Relaxed crystal structures

Sr2Mg3CdAs4 (P3m1), relaxed in r2SCAN+rVV10:
{"group": "P3m1", "cell": {"a": 4.415, "c": 14.769}, "sites": [["Sr", "1a", 0, 0, 0], ["Sr", "1a", 0, 0, 0.4991], ["As", "1b", "1/3", "2/3", 0.1309], ["Mg", "1b", "1/3", "2/3", 0.3138], ["Mg", "1c", "2/3", "1/3", 0.1852], ["As", "1c", "2/3", "1/3", 0.3686], ["As", "1b", "1/3", "2/3", 0.6281], ["Cd", "1b", "1/3", "2/3", 0.8149], ["Mg", "1c", "2/3", "1/3", 0.6866], ["As", "1c", "2/3", "1/3", 0.8731]]}

LiMgGaAs2 (Fdd2), relaxed in r2SCAN+rVV10:
{"group": "Fdd2", "cell": {"a": 8.365, "b": 8.604, "c": 11.602}, "sites": [["Mg", "8a", 0, 0, 0], ["Ga", "8a", 0, 0, 0.514], ["Li", "8a", 0, 0, 0.2597], ["As", "16b", 0.2574, 0.9867, 0.1369]]}

Sr2Mg3CdAs4 (Cm), relaxed in r2SCAN+rVV10:
{"group": "Cm", "cell": {"a": 16.635, "b": 4.416, "c": 7.636, "beta": 117.35}, "sites": [["Sr", "2a", 0, 0, 0], ["Sr", "2a", 0.4973, 0, 0.5018], ["As", "2a", 0.1302, 0, 0.7988], ["Mg", "2a", 0.3121, 0, 0.9821], ["Mg", "2a", 0.1854, 0, 0.5193], ["As", "2a", 0.3703, 0, 0.7121], ["As", "2a", 0.6271, 0, 0.2967], ["Cd", "2a", 0.8151, 0, 0.483], ["Mg", "2a", 0.6847, 0, 0.022], ["As", "2a", 0.869, 0, 0.1982]]}

Mg3As2 (I-42d), relaxed in r2SCAN+rVV10:
{"group": "I-42d", "cell": {"a": 6.301, "c": 11.9}, "sites": [["Mg", "4b", 0, 0, 0.5], ["Mg", "8c", 0, 0, 0.2314], ["As", "8d", 0.2719, 0.25, 0.125]]}

Mg2ZnAs2 (I-42d), relaxed in r2SCAN+rVV10:
{"group": "I-42d", "cell": {"a": 6.214, "c": 11.578}, "sites": [["Zn", "4b", 0, 0, 0.5], ["Mg", "8c", 0, 0, 0.2303], ["As", "8d", 0.2797, 0.25, 0.125]]}

Mg2CdAs2 (I-42d), relaxed in r2SCAN+rVV10:
{"group": "I-42d", "cell": {"a": 6.339, "c": 12.144}, "sites": [["Cd", "4b", 0, 0, 0.5], ["Mg", "8c", 0, 0, 0.2386], ["As", "8d", 0.2591, 0.25, 0.125]]}
